Relaxed structures: F-43m BeS(110) on I4/mmm XeF2(110)

6 cells of BeS(110) on 5 of XeF2(110), with [1-10] along [001]; the film is strained by +2.1% and −0.4% in the plane and +0.0% along its normal. The learned potential PET-MAD placed the film on the substrate, for up to three pairs of terminations. DFT then relaxed up to 6 Å on each side of the interface, with the rest of the substrate held and the rest of the film rigid, and the same atoms of each slab alone.

The interface (66 Be, 70 F, 66 S and 35 Xe atoms), relaxed in r2SCAN+rVV10:
237
Lattice="-5.4143 4.4807 0 -11.9776 -8.9615 0 0 0 51.84" pbc="T T F"
F -11.274 -5.772 6.817
F -14.396 -3.186 6.844
F -9.835 -3.186 6.844
F -5.274 -3.186 6.844
F -12.127 -1.292 6.817
F -7.566 -1.292 6.817
F -3.005 -1.292 6.817
F -6.127 1.295 6.844
F -1.566 1.295 6.844
F -3.858 3.189 6.817
Xe -12.835 -4.479 6.856
Xe -8.274 -4.479 6.856
Xe -9.127 0.002 6.856
Xe -4.565 0.002 6.856
Xe -0.004 0.002 6.856
F -11.692 -5.426 9.839
F -13.977 -3.535 9.846
F -9.416 -3.535 9.846
F -4.854 -3.535 9.846
F -12.545 -0.945 9.839
F -7.984 -0.945 9.839
F -3.422 -0.945 9.839
F -5.708 0.946 9.846
F -1.146 0.946 9.846
F -4.276 3.535 9.839
Xe -10.129 -6.724 9.859
Xe -10.982 -2.243 9.859
Xe -6.421 -2.243 9.859
Xe -7.274 2.237 9.859
Xe -2.713 2.237 9.859
F -11.273 -5.77 12.832
Xe -12.831 -4.481 12.832
Xe -8.269 -4.481 12.832
F -14.389 -3.191 12.832
F -9.828 -3.191 12.832
F -5.266 -3.191 12.832
F -12.125 -1.289 12.832
F -7.564 -1.29 12.832
F -3.003 -1.29 12.832
Xe -9.123 0 12.832
Xe -4.561 0 12.832
Xe 0 0 12.832
F -6.119 1.289 12.832
F -1.558 1.29 12.832
F -3.856 3.191 12.832
Xe -10.123 -6.721 15.74
F -11.682 -5.432 15.74
F -13.98 -3.53 15.74
F -9.418 -3.53 15.74
F -4.857 -3.53 15.74
Xe -10.976 -2.24 15.74
Xe -6.415 -2.24 15.74
F -12.535 -0.951 15.74
F -7.973 -0.951 15.74
F -3.412 -0.951 15.74
F -5.71 0.951 15.74
F -1.149 0.951 15.74
Xe -7.268 2.24 15.74
Xe -2.707 2.24 15.74
F -4.265 3.53 15.74
F -11.273 -5.77 18.648
Xe -12.831 -4.481 18.648
Xe -8.269 -4.481 18.648
F -14.389 -3.191 18.648
F -9.828 -3.191 18.648
F -5.266 -3.191 18.648
F -12.125 -1.289 18.648
F -7.564 -1.29 18.648
F -3.003 -1.29 18.648
Xe -9.123 0 18.648
Xe -4.561 0 18.648
Xe 0 0 18.648
F -6.119 1.289 18.648
F -1.558 1.29 18.648
F -3.856 3.191 18.648
F -3.397 -0.948 21.549
F -5.707 0.963 21.547
Xe -10.124 -6.725 21.587
F -11.674 -5.437 21.578
F -13.982 -3.526 21.579
F -9.414 -3.519 21.59
Xe -10.966 -2.233 21.593
F -12.521 -0.95 21.591
Xe -7.258 2.25 21.56
F -13.122 -8.006 21.691
Xe -14.673 -6.72 21.67
F -16.226 -5.436 21.692
F -4.854 -3.531 21.662
Xe -6.408 -2.247 21.651
F -7.959 -0.96 21.663
F -3.003 -1.27 24.404
Xe -4.557 0.01 24.42
F -6.102 1.299 24.402
F -11.265 -5.75 24.471
Xe -12.813 -4.465 24.465
Xe -8.269 -4.484 24.547
F -14.364 -3.182 24.467
F -9.824 -3.206 24.537
F -12.139 -1.296 24.542
F -5.22 -3.156 24.695
F -7.536 -1.243 24.7
Xe -9.081 0.046 24.677
Xe -11.965 -8.952 24.797
F -13.524 -7.679 24.814
F -3.861 3.194 24.814
S -11.926 -6.134 27.726
S -14.631 -3.893 27.724
S -8.832 -2.399 27.727
S -3.035 -0.9 27.725
S -11.539 -0.156 27.728
S -5.74 1.339 27.724
Be -9.978 -6.536 28.168
Be -12.683 -4.294 28.175
Be -6.877 -2.791 28.153
Be -9.594 -0.564 28.174
Be -3.786 0.947 28.159
Be -6.504 3.174 28.168
Be -12.671 -7.034 29.461
S -8.995 -5.347 29.509
Be -15.379 -4.792 29.46
Be -9.579 -3.301 29.458
S -11.701 -3.106 29.511
Be -3.785 -1.803 29.458
S -5.905 -1.609 29.508
Be -12.29 -1.059 29.457
Be -6.489 0.437 29.458
S -8.613 0.628 29.509
S -2.814 2.123 29.517
S -5.523 4.361 29.514
Be -9.776 -6.294 31.244
S -11.9 -6.105 31.227
Be -12.482 -4.053 31.244
S -14.607 -3.864 31.227
Be -6.685 -2.559 31.243
S -8.809 -2.369 31.225
S -3.011 -0.879 31.225
Be -9.393 -0.318 31.244
S -11.517 -0.131 31.224
Be -3.598 1.171 31.247
S -5.722 1.366 31.226
Be -6.304 3.415 31.246
Be -12.673 -7.037 32.946
S -8.994 -5.349 32.946
Be -15.38 -4.797 32.946
Be -9.582 -3.303 32.946
S -11.701 -3.108 32.946
Be -3.785 -1.81 32.946
S -5.904 -1.615 32.946
Be -12.29 -1.063 32.946
Be -6.492 0.431 32.946
S -8.611 0.626 32.946
S -2.814 2.119 32.946
S -5.521 4.359 32.946
Be -9.774 -6.29 34.666
S -11.893 -6.096 34.666
Be -12.481 -4.05 34.666
S -14.6 -3.855 34.666
Be -6.684 -2.556 34.666
S -8.803 -2.362 34.666
S -3.006 -0.868 34.666
Be -9.391 -0.316 34.666
S -11.51 -0.121 34.666
Be -3.594 1.178 34.666
S -5.713 1.372 34.666
Be -6.301 3.418 34.666
Be -12.673 -7.037 36.386
S -8.994 -5.349 36.386
Be -15.38 -4.797 36.386
Be -9.582 -3.303 36.386
S -11.701 -3.108 36.386
Be -3.785 -1.81 36.386
S -5.904 -1.615 36.386
Be -12.29 -1.063 36.386
Be -6.492 0.431 36.386
S -8.611 0.626 36.386
S -2.814 2.119 36.386
S -5.521 4.359 36.386
Be -9.774 -6.29 38.106
S -11.893 -6.096 38.106
Be -12.481 -4.05 38.106
S -14.6 -3.855 38.106
Be -6.684 -2.556 38.106
S -8.803 -2.362 38.106
S -3.006 -0.868 38.106
Be -9.391 -0.316 38.106
S -11.51 -0.121 38.106
Be -3.594 1.178 38.106
S -5.713 1.372 38.106
Be -6.301 3.418 38.106
Be -12.673 -7.037 39.826
S -8.994 -5.349 39.826
Be -15.38 -4.797 39.826
Be -9.582 -3.303 39.826
S -11.701 -3.108 39.826
Be -3.785 -1.81 39.826
S -5.904 -1.615 39.826
Be -12.29 -1.063 39.826
Be -6.492 0.431 39.826
S -8.611 0.626 39.826
S -2.814 2.119 39.826
S -5.521 4.359 39.826
Be -9.777 -6.294 41.518
S -11.898 -6.101 41.547
Be -12.484 -4.053 41.518
S -14.605 -3.861 41.547
Be -6.687 -2.56 41.518
S -8.808 -2.368 41.547
S -3.01 -0.874 41.547
Be -9.394 -0.319 41.518
S -11.515 -0.127 41.547
Be -3.597 1.174 41.518
S -5.718 1.366 41.547
Be -6.304 3.415 41.518
S -8.993 -5.348 43.247
S -11.7 -3.108 43.247
S -5.903 -1.614 43.247
S -8.61 0.626 43.247
S -2.813 2.12 43.247
S -5.52 4.36 43.247
Be -12.673 -7.039 43.3
Be -15.38 -4.798 43.3
Be -9.583 -3.305 43.3
Be -3.786 -1.811 43.3
Be -12.29 -1.064 43.3
Be -6.493 0.429 43.3
Be -9.994 -6.552 44.562
Be -12.701 -4.312 44.562
Be -6.904 -2.818 44.562
Be -9.611 -0.578 44.562
Be -3.814 0.915 44.562
Be -6.521 3.156 44.562
S -11.93 -6.136 45.04
S -14.637 -3.896 45.04
S -8.84 -2.402 45.04
S -3.043 -0.908 45.04
S -11.547 -0.162 45.04
S -5.75 1.332 45.04

The strained slab of F-43m BeS(110) alone (66 Be and 66 S atoms), relaxed in r2SCAN+rVV10:
132
Lattice="-5.4143 4.4807 0 -11.9776 -8.9615 0 0 0 30.72" pbc="T T F"
S -11.919 -6.126 6.696
S -14.626 -3.885 6.696
S -8.829 -2.392 6.696
S -3.031 -0.898 6.696
S -11.536 -0.151 6.696
S -5.739 1.342 6.696
Be -9.976 -6.533 7.155
Be -12.682 -4.293 7.155
Be -6.885 -2.799 7.155
Be -9.592 -0.559 7.155
Be -3.795 0.935 7.155
Be -6.502 3.175 7.155
Be -12.667 -7.03 8.431
Be -15.374 -4.789 8.431
Be -9.577 -3.296 8.431
Be -3.779 -1.802 8.431
Be -12.284 -1.056 8.431
Be -6.487 0.438 8.431
S -8.99 -5.343 8.49
S -11.697 -3.102 8.49
S -5.9 -1.609 8.49
S -8.607 0.632 8.49
S -2.81 2.126 8.49
S -5.516 4.366 8.49
Be -9.772 -6.288 10.222
S -11.896 -6.099 10.199
Be -12.479 -4.048 10.222
S -14.603 -3.858 10.199
Be -6.682 -2.554 10.222
S -8.806 -2.365 10.199
S -3.009 -0.871 10.199
Be -9.389 -0.314 10.222
S -11.513 -0.124 10.199
Be -3.592 1.18 10.222
S -5.716 1.369 10.199
Be -6.299 3.42 10.222
Be -12.668 -7.032 11.919
S -8.99 -5.343 11.919
Be -15.375 -4.791 11.919
Be -9.578 -3.298 11.919
S -11.697 -3.103 11.919
Be -3.781 -1.804 11.919
S -5.9 -1.609 11.919
Be -12.285 -1.057 11.919
Be -6.488 0.436 11.919
S -8.607 0.631 11.919
S -2.809 2.124 11.919
S -5.517 4.365 11.919
Be -9.769 -6.285 13.639
S -11.889 -6.09 13.639
Be -12.477 -4.045 13.639
S -14.596 -3.85 13.639
Be -6.679 -2.551 13.639
S -8.798 -2.356 13.639
S -3.001 -0.863 13.639
Be -9.386 -0.311 13.639
S -11.505 -0.116 13.639
Be -3.589 1.183 13.639
S -5.708 1.378 13.639
Be -6.296 3.423 13.639
Be -12.668 -7.032 15.36
S -8.99 -5.343 15.36
Be -15.375 -4.791 15.36
Be -9.578 -3.298 15.36
S -11.697 -3.103 15.36
Be -3.781 -1.804 15.36
S -5.9 -1.609 15.36
Be -12.285 -1.057 15.36
Be -6.488 0.436 15.36
S -8.607 0.631 15.36
S -2.809 2.124 15.36
S -5.517 4.365 15.36
Be -9.769 -6.285 17.08
S -11.889 -6.09 17.08
Be -12.477 -4.045 17.08
S -14.596 -3.85 17.08
Be -6.679 -2.551 17.08
S -8.798 -2.356 17.08
S -3.001 -0.863 17.08
Be -9.386 -0.311 17.08
S -11.505 -0.116 17.08
Be -3.589 1.183 17.08
S -5.708 1.378 17.08
Be -6.296 3.423 17.08
Be -12.668 -7.032 18.8
S -8.99 -5.343 18.8
Be -15.375 -4.791 18.8
Be -9.578 -3.298 18.8
S -11.697 -3.103 18.8
Be -3.781 -1.804 18.8
S -5.9 -1.609 18.8
Be -12.285 -1.057 18.8
Be -6.488 0.436 18.8
S -8.607 0.631 18.8
S -2.809 2.124 18.8
S -5.517 4.365 18.8
Be -9.772 -6.288 20.492
S -11.893 -6.096 20.521
Be -12.48 -4.048 20.492
S -14.601 -3.856 20.521
Be -6.682 -2.554 20.492
S -8.803 -2.362 20.521
S -3.006 -0.869 20.521
Be -9.389 -0.314 20.492
S -11.51 -0.122 20.521
Be -3.592 1.18 20.492
S -5.713 1.372 20.521
Be -6.299 3.42 20.492
S -8.989 -5.343 22.221
S -11.696 -3.103 22.221
S -5.899 -1.609 22.221
S -8.606 0.631 22.221
S -2.809 2.125 22.221
S -5.516 4.365 22.221
Be -12.668 -7.033 22.274
Be -15.376 -4.793 22.274
Be -9.578 -3.299 22.274
Be -3.781 -1.806 22.274
Be -12.286 -1.059 22.274
Be -6.488 0.435 22.274
Be -9.989 -6.547 23.536
Be -12.697 -4.307 23.536
Be -6.899 -2.813 23.536
Be -9.607 -0.573 23.536
Be -3.809 0.921 23.536
Be -6.516 3.161 23.536
S -11.926 -6.131 24.014
S -14.633 -3.89 24.014
S -8.835 -2.397 24.014
S -3.038 -0.903 24.014
S -11.543 -0.156 24.014
S -5.745 1.337 24.014
